Relaxed crystal structures

Ca4HoO(BO3)3 (Cm), relaxed in r2SCAN:
{"group": "Cm", "cell": {"a": 8.05, "b": 15.957, "c": 3.513, "beta": 101.2}, "sites": [["Ca", "4b", 0, 0.1118, 0], ["Ca", "4b", 0.1198, 0.317, 0.324], ["Ho", "2a", 0.3619, 0, 0.6756], ["B", "2a", 0.7306, 0, 0.3716], ["B", "4b", 0.3079, 0.1935, 0.7535], ["O", "2a", 0.1912, 0, 0.097], ["O", "2a", 0.5559, 0, 0.2753], ["O", "4b", 0.1487, 0.1731, 0.557], ["O", "4b", 0.3172, 0.4253, 0.4197], ["O", "4b", 0.331, 0.2679, 0.9529], ["O", "4b", 0.4432, 0.14, 0.7472]]}

MoB3As5 (P3m1), relaxed in r2SCAN:
{"group": "P3m1", "cell": {"a": 3.413, "c": 13.732}, "sites": [["Mo", "1a", 0, 0, 0], ["As", "1b", "1/3", "2/3", 0.1144], ["B", "1b", "1/3", "2/3", 0.2636], ["As", "1c", "2/3", "1/3", 0.3128], ["B", "1c", "2/3", "1/3", 0.4641], ["As", "1a", 0, 0, 0.5136], ["B", "1a", 0, 0, 0.6651], ["As", "1b", "1/3", "2/3", 0.7135], ["As", "1b", "1/3", "2/3", 0.8902]]}

ReSiB3As4 (P3m1), relaxed in r2SCAN:
{"group": "P3m1", "cell": {"a": 3.372, "c": 13.651}, "sites": [["Re", "1a", 0, 0, 0], ["As", "1b", "1/3", "2/3", 0.1119], ["B", "1b", "1/3", "2/3", 0.262], ["As", "1c", "2/3", "1/3", 0.3123], ["B", "1c", "2/3", "1/3", 0.4643], ["As", "1a", 0, 0, 0.5149], ["B", "1a", 0, 0, 0.6666], ["As", "1b", "1/3", "2/3", 0.7174], ["Si", "1b", "1/3", "2/3", 0.892]]}

MoB3As5 (P63mc), relaxed in r2SCAN:
{"group": "P6_3mc", "cell": {"a": 3.416, "c": 27.453}, "sites": [["Mo", "2b", "1/3", "2/3", 0], ["As", "2a", 0, 0, 0.0572], ["B", "2a", 0, 0, 0.1319], ["As", "2b", "1/3", "2/3", 0.6564], ["B", "2b", "1/3", "2/3", 0.7321], ["As", "2b", "1/3", "2/3", 0.2569], ["B", "2b", "1/3", "2/3", 0.3327], ["As", "2a", 0, 0, 0.357], ["As", "2a", 0, 0, 0.4451]]}

MoB3As5 (P3m1), relaxed in r2SCAN:
{"group": "P3m1", "cell": {"a": 3.404, "c": 27.601}, "sites": [["Mo", "1a", 0, 0, 0], ["As", "1b", "1/3", "2/3", 0.0567], ["As", "1b", "1/3", "2/3", 0.1444], ["Mo", "1a", 0, 0, 0.1998], ["As", "1b", "1/3", "2/3", 0.2572], ["B", "1b", "1/3", "2/3", 0.3318], ["As", "1a", 0, 0, 0.3563], ["B", "1a", 0, 0, 0.4315], ["As", "1c", "2/3", "1/3", 0.4562], ["B", "1c", "2/3", "1/3", 0.5312], ["As", "1b", "1/3", "2/3", 0.5562], ["B", "1b", "1/3", "2/3", 0.6321], ["As", "1c", "2/3", "1/3", 0.657], ["B", "1c", "2/3", "1/3", 0.732], ["As", "1a", 0, 0, 0.7568], ["B", "1a", 0, 0, 0.832], ["As", "1b", "1/3", "2/3", 0.8562], ["As", "1b", "1/3", "2/3", 0.9451]]}

WB3As5 (P63mc), relaxed in r2SCAN:
{"group": "P6_3mc", "cell": {"a": 3.414, "c": 27.493}, "sites": [["W", "2b", "1/3", "2/3", 0], ["As", "2a", 0, 0, 0.0573], ["B", "2a", 0, 0, 0.1322], ["As", "2b", "1/3", "2/3", 0.1567], ["B", "2b", "1/3", "2/3", 0.2321], ["As", "2b", "1/3", "2/3", 0.7569], ["B", "2b", "1/3", "2/3", 0.8325], ["As", "2a", 0, 0, 0.3566], ["As", "2a", 0, 0, 0.445]]}

Si3BAs5 (C2/m), relaxed in r2SCAN:
{"group": "C2/m", "cell": {"a": 18.181, "b": 3.603, "c": 13.709, "beta": 118.22}, "sites": [["Si", "4i", 0.9322, 0, 0.1746], ["Si", "4i", 0.4739, 0, 0.4042], ["Si", "4i", 0.4279, 0, 0.9479], ["B", "4i", 0.0586, 0, 0.257], ["As", "4i", 0.8837, 0, 0.3115], ["As", "4i", 0.5837, 0, 0.3526], ["As", "4i", 0.3584, 0, 0.0574], ["As", "4i", 0.1316, 0, 0.1761], ["As", "4i", 0.7176, 0, 0.53]]}

Mg5SnO4(BO3)2 (P2/m), relaxed in r2SCAN:
{"group": "P2/m", "cell": {"a": 10.782, "b": 3.051, "c": 5.44, "beta": 94.39}, "sites": [["Sn", "1a", 0, 0, 0], ["Mg", "1f", 0, 0.5, 0.5], ["Mg", "1d", 0.5, 0, 0], ["Mg", "1g", 0.5, 0, 0.5], ["Mg", "2n", 0.2888, 0.5, 0.219], ["B", "2m", 0.2372, 0, 0.7094], ["O", "2m", 0.1017, 0, 0.6848], ["O", "2m", 0.2908, 0, 0.9431], ["O", "2m", 0.2925, 0, 0.4941], ["O", "2n", 0.094, 0.5, 0.1841], ["O", "2n", 0.4718, 0.5, 0.2455]]}

Mg2InO2(BO3) (P2/m), relaxed in PBEsol:
{"group": "P2/m", "cell": {"a": 10.877, "b": 3.126, "c": 5.574, "beta": 94.59}, "sites": [["In", "1a", 0, 0, 0], ["In", "1f", 0, 0.5, 0.5], ["Mg", "1d", 0.5, 0, 0], ["Mg", "1g", 0.5, 0, 0.5], ["Mg", "2n", 0.2906, 0.5, 0.2183], ["B", "2m", 0.2463, 0, 0.7096], ["O", "2m", 0.1103, 0, 0.6863], ["O", "2m", 0.2966, 0, 0.9406], ["O", "2m", 0.2992, 0, 0.4973], ["O", "2n", 0.099, 0.5, 0.1924], ["O", "2n", 0.4719, 0.5, 0.2451]]}

Mg5HfO4(BO3)2 (P2/m), relaxed in r2SCAN:
{"group": "P2/m", "cell": {"a": 10.764, "b": 3.074, "c": 5.454, "beta": 94.5}, "sites": [["Hf", "1a", 0, 0, 0], ["Mg", "1f", 0, 0.5, 0.5], ["Mg", "1d", 0.5, 0, 0], ["Mg", "1g", 0.5, 0, 0.5], ["Mg", "2n", 0.2891, 0.5, 0.2203], ["B", "2m", 0.2371, 0, 0.7071], ["O", "2m", 0.1018, 0, 0.6811], ["O", "2m", 0.2889, 0, 0.9429], ["O", "2m", 0.2946, 0, 0.495], ["O", "2n", 0.0937, 0.5, 0.1843], ["O", "2n", 0.472, 0.5, 0.2448]]}
